Relaxed point defects in ScHfRe3Al (R3m)

Each is one defect in a periodic cell, named by the atoms that it adds and removes. Nearby atoms may have rearranged, and its site needn't be the most stable one. Unless it was free, the lattice is the bulk crystal's, which may come from another functional.

One Sc vacancy (Al8Hf8Re24Sc7), relaxed in r2SCAN:
47
Lattice="5.2207 9.0426 0 5.2207 -9.0426 0 0 6.0284 -8.6297" pbc="T T T"
Re 3.916 -0.753 -8.621
Re 6.526 -0.753 -8.621
Re 1.306 3.768 -8.621
Re 9.136 3.768 -8.621
Re 2.611 6.028 -8.621
Re 7.831 6.028 -8.621
Re 3.915 8.289 -8.62
Re 6.526 8.289 -8.62
Re 5.221 10.55 -8.62
Hf 5.221 -3.014 -7.054
Hf 2.666 1.539 -7.054
Hf 7.776 1.539 -7.054
Hf 5.221 5.964 -7.054
Al 5.221 0.027 -6.461
Al 2.634 4.508 -6.461
Al 7.807 4.508 -6.461
Al 5.221 9.043 -6.462
Sc 2.618 7.54 -5.903
Sc 7.824 7.54 -5.903
Sc 5.221 12.048 -5.903
Re 3.92 -3.765 -4.326
Re 6.522 -3.765 -4.326
Re 5.221 -1.512 -4.326
Re 3.917 0.754 -4.308
Re 6.524 0.754 -4.308
Re 2.612 3.015 -4.308
Re 7.83 3.015 -4.308
Re 3.915 5.273 -4.308
Re 6.526 5.273 -4.308
Re 5.221 7.539 -4.307
Re 3.919 9.794 -4.307
Re 6.523 9.794 -4.307
Hf 5.221 3.014 -2.869
Hf 5.221 -6.025 -2.746
Hf 2.613 -1.509 -2.746
Hf 7.829 -1.509 -2.746
Al 5.221 -3.014 -2.167
Al 2.611 1.508 -2.145
Al 7.83 1.508 -2.145
Al 5.221 6.027 -2.145
Sc 5.221 0.009 -1.589
Sc 2.618 4.517 -1.589
Sc 7.823 4.517 -1.589
Sc 5.221 9.043 -1.575
Re 5.221 -4.52 -0.037
Re 3.917 -2.261 -0.037
Re 6.525 -2.261 -0.037

One Hf vacancy (Al8Hf7Re24Sc8), relaxed in r2SCAN:
47
Lattice="5.2207 9.0426 0 5.2207 -9.0426 0 0 6.0284 -8.6297" pbc="T T T"
Re 5.221 1.517 -8.609
Re 3.924 3.763 -8.609
Re 6.517 3.763 -8.609
Re 3.917 8.29 -8.628
Re 6.524 8.29 -8.628
Re 5.221 10.548 -8.628
Hf 2.602 1.502 -7.071
Hf 7.84 1.502 -7.071
Hf 5.221 6.038 -7.071
Al 5.221 -0.018 -6.467
Al 2.595 4.53 -6.467
Al 7.847 4.53 -6.467
Al 5.221 9.043 -6.462
Sc 5.221 3.014 -5.917
Sc 2.537 7.493 -5.919
Sc 7.904 7.493 -5.919
Sc 5.221 12.141 -5.919
Re 3.913 0.752 -4.323
Re 6.528 0.752 -4.323
Re 2.608 3.013 -4.323
Re 7.834 3.013 -4.323
Re 3.915 5.278 -4.323
Re 6.527 5.278 -4.323
Re 5.221 7.537 -4.322
Re 3.917 9.795 -4.322
Re 6.524 9.795 -4.322
Re 3.914 -3.768 -4.244
Re 6.527 -3.768 -4.244
Re 5.221 -1.506 -4.244
Hf 5.221 -6.037 -2.754
Hf 2.603 -1.503 -2.754
Hf 7.839 -1.503 -2.754
Hf 5.221 3.014 -2.774
Al 2.613 1.508 -2.158
Al 7.829 1.508 -2.158
Al 5.221 6.026 -2.158
Al 5.221 -3.014 -2.117
Sc 5.221 0.001 -1.602
Sc 2.611 4.521 -1.602
Sc 7.83 4.521 -1.602
Sc 5.221 9.043 -1.458
Re 2.615 -0.004 -0.019
Re 7.826 -0.004 -0.019
Re 1.304 2.267 -0.019
Re 9.138 2.267 -0.019
Re 3.91 6.78 -0.019
Re 6.532 6.78 -0.019

One Re vacancy (Al8Hf8Re23Sc8), relaxed in r2SCAN:
47
Lattice="5.2207 9.0426 0 5.2207 -9.0426 0 0 6.0284 -8.6297" pbc="T T T"
Re 1.311 3.78 -8.628
Re 3.918 3.763 -8.619
Re 6.522 3.755 -8.627
Re 7.84 6.038 -8.627
Re 2.618 6.079 -8.608
Re 3.875 8.257 -8.608
Re 6.532 8.289 -8.619
Re 5.213 10.538 -8.628
Hf 2.626 1.498 -7.077
Hf 5.215 6.032 -7.071
Hf 5.204 -3.063 -7.05
Hf 7.865 1.546 -7.05
Al 5.281 -0.035 -6.52
Al 2.609 4.514 -6.457
Al 7.827 4.524 -6.465
Al 5.226 9.047 -6.457
Sc 5.218 3 -5.904
Sc 2.645 7.516 -5.892
Sc 7.841 7.545 -5.904
Sc 5.231 12.051 -5.903
Re 3.915 -3.761 -4.32
Re 6.526 -3.768 -4.311
Re 5.223 -1.504 -4.331
Re 1.302 0.756 -4.287
Re 3.917 0.753 -4.316
Re 6.524 0.75 -4.331
Re 9.136 0.754 -4.311
Re 2.606 3.016 -4.287
Re 7.824 3.011 -4.32
Re 3.911 5.272 -4.307
Re 6.525 5.275 -4.314
Re 5.221 7.541 -4.307
Hf 5.163 -5.995 -2.783
Hf 2.606 -1.49 -2.756
Hf 7.824 -1.503 -2.759
Hf 5.203 3.009 -2.756
Al 5.216 -3.01 -2.149
Al 2.587 1.521 -2.105
Al 7.825 1.509 -2.149
Al 5.223 6.027 -2.148
Sc 5.213 0.004 -1.59
Sc 7.822 4.527 -1.587
Sc 2.608 4.552 -1.591
Sc 5.193 9.029 -1.591
Re 3.966 -6.752 -0.008
Re 5.22 -4.58 -0.008
Re 3.918 6.781 0.001

One Al vacancy (Al7Hf8Re24Sc8), relaxed in r2SCAN:
47
Lattice="5.2207 9.0426 0 5.2207 -9.0426 0 0 6.0284 -8.6297" pbc="T T T"
Re 3.912 8.287 -8.629
Re 6.53 8.287 -8.629
Re 5.221 10.554 -8.629
Hf 5.221 -3.014 -7.072
Hf 2.62 1.512 -7.073
Hf 7.822 1.512 -7.073
Hf 5.221 6.018 -7.073
Al 5.221 -0.001 -6.463
Al 2.609 4.522 -6.463
Al 7.832 4.522 -6.463
Al 5.221 9.043 -6.465
Sc 5.221 3.014 -5.912
Sc 2.601 7.53 -5.904
Sc 7.84 7.53 -5.904
Sc 5.221 12.067 -5.904
Re 3.944 -3.751 -4.295
Re 6.498 -3.751 -4.295
Re 5.221 -1.54 -4.295
Re 3.922 0.748 -4.307
Re 6.519 0.748 -4.307
Re 1.308 0.755 -4.317
Re 9.133 0.755 -4.317
Re 2.609 3.023 -4.307
Re 7.833 3.023 -4.307
Re 3.907 5.272 -4.307
Re 6.534 5.272 -4.307
Re 5.221 7.532 -4.317
Hf 5.221 -6.026 -2.767
Hf 2.612 -1.508 -2.767
Hf 7.829 -1.508 -2.767
Hf 5.221 3.014 -2.746
Al 2.608 1.506 -2.149
Al 7.834 1.506 -2.149
Al 5.221 6.032 -2.149
Sc 5.221 -0.009 -1.584
Sc 2.603 4.526 -1.584
Sc 7.838 4.526 -1.584
Sc 5.221 9.043 -1.606
Re 3.92 -6.775 -0.003
Re 6.521 -6.775 -0.003
Re 5.221 -4.488 -0.008
Re 1.314 -2.26 -0.003
Re 3.945 -2.278 -0.008
Re 6.497 -2.278 -0.008
Re 9.128 -2.26 -0.003
Re 2.614 -0.008 -0.003
Re 7.827 -0.008 -0.003
